Relaxed crystal structures

Ta2Fe3AlSb (R3m), relaxed in r2SCAN:
{"group": "R3m", "cell": {"a": 4.149, "c": 20.583}, "sites": [["Al", "3a", 0, 0, 0], ["Fe", "3a", 0, 0, 0.1243], ["Ta", "3a", 0, 0, 0.2552], ["Fe", "3a", 0, 0, 0.3754], ["Sb", "3a", 0, 0, 0.5074], ["Fe", "3a", 0, 0, 0.6321], ["Ta", "3a", 0, 0, 0.7526]]}

Ta5Fe8Al3Sb2 (R3m), no spin, relaxed in r2SCAN:
{"group": "R3m", "cell": {"a": 4.148, "c": 51.305}, "sites": [["Al", "3a", 0, 0, 0], ["Al", "3a", 0, 0, 0.4002], ["Al", "3a", 0, 0, 0.7994], ["Sb", "3a", 0, 0, 0.2014], ["Sb", "3a", 0, 0, 0.602], ["Ta", "3a", 0, 0, 0.0997], ["Ta", "3a", 0, 0, 0.3021], ["Ta", "3a", 0, 0, 0.4993], ["Ta", "3a", 0, 0, 0.7007], ["Ta", "3a", 0, 0, 0.9011], ["Fe", "3a", 0, 0, 0.0508], ["Fe", "3a", 0, 0, 0.1489], ["Fe", "3a", 0, 0, 0.2502], ["Fe", "3a", 0, 0, 0.3512], ["Fe", "3a", 0, 0, 0.4505], ["Fe", "3a", 0, 0, 0.6522], ["Fe", "3a", 0, 0, 0.7506], ["Fe", "3a", 0, 0, 0.8486]]}

Ir3AlSi3 (P41), relaxed in PBEsol:
{"group": "P4_1", "cell": {"a": 5.503, "c": 13.638}, "sites": [["Ir", "4a", 0.7511, 0.744, 0], ["Ir", "4a", 0.7497, 0.7477, 0.3159], ["Ir", "4a", 0.7346, 0.741, 0.6791], ["Al", "4a", 0.1085, 0.954, 0.0721], ["Si", "4a", 0.4029, 0.5506, 0.072], ["Si", "4a", 0.9504, 0.4002, 0.9233], ["Si", "4a", 0.5454, 0.0895, 0.9239]]}

Ta2Ir2AlSb (I-42d), relaxed in PBEsol:
{"group": "I-42d", "cell": {"a": 6.079, "c": 12.163}, "sites": [["Al", "4a", 0, 0, 0], ["Sb", "4b", 0, 0, 0.5], ["Ta", "8c", 0, 0, 0.2454], ["Ir", "8d", 0.2426, 0.25, 0.125]]}

Nb2Co2AlSb (P-4m2), relaxed in r2SCAN:
{"group": "P-4m2", "cell": {"a": 4.124, "c": 5.819}, "sites": [["Al", "1a", 0, 0, 0], ["Sb", "1c", 0.5, 0.5, 0.5], ["Nb", "1b", 0.5, 0.5, 0], ["Nb", "1d", 0, 0, 0.5], ["Co", "2g", 0, 0.5, 0.2504]]}

Nb2Co2AlSb (I-42d), relaxed in r2SCAN:
{"group": "I-42d", "cell": {"a": 5.826, "c": 11.652}, "sites": [["Al", "4a", 0, 0, 0], ["Sb", "4b", 0, 0, 0.5], ["Nb", "8c", 0, 0, 0.2434], ["Co", "8d", 0.2446, 0.25, 0.125]]}

Ta2Co2AlSb (I-42d), relaxed in r2SCAN:
{"group": "I-42d", "cell": {"a": 5.816, "c": 11.628}, "sites": [["Al", "4a", 0, 0, 0], ["Sb", "4b", 0, 0, 0.5], ["Ta", "8c", 0, 0, 0.2434], ["Co", "8d", 0.2464, 0.25, 0.125]]}

Nb3Co3AlSnSb (Cm), relaxed in r2SCAN:
{"group": "Cm", "cell": {"a": 13.773, "b": 4.136, "c": 5.865, "beta": 115.26}, "sites": [["Al", "2a", 0, 0, 0], ["Sn", "2a", 0.3296, 0, 0.3335], ["Sb", "2a", 0.6684, 0, 0.6746], ["Nb", "2a", -0.0025, 0, 0.4961], ["Nb", "2a", 0.342, 0, 0.8445], ["Nb", "2a", 0.6587, 0, 0.1651], ["Co", "2a", 0.1609, 0, 0.4155], ["Co", "2a", 0.501, 0, 0.7594], ["Co", "2a", 0.8367, 0, 0.0822]]}

Ti2Pt2AlSb (P-4m2), relaxed in r2SCAN:
{"group": "P-4m2", "cell": {"a": 4.299, "c": 6.099}, "sites": [["Al", "1a", 0, 0, 0], ["Sb", "1c", 0.5, 0.5, 0.5], ["Ti", "1b", 0.5, 0.5, 0], ["Ti", "1d", 0, 0, 0.5], ["Pt", "2g", 0, 0.5, 0.2409]]}

Hf2Pt2AlSb (P-4m2), relaxed in r2SCAN:
{"group": "P-4m2", "cell": {"a": 4.424, "c": 6.254}, "sites": [["Al", "1a", 0, 0, 0], ["Sb", "1c", 0.5, 0.5, 0.5], ["Hf", "1b", 0.5, 0.5, 0], ["Hf", "1d", 0, 0, 0.5], ["Pt", "2g", 0, 0.5, 0.243]]}
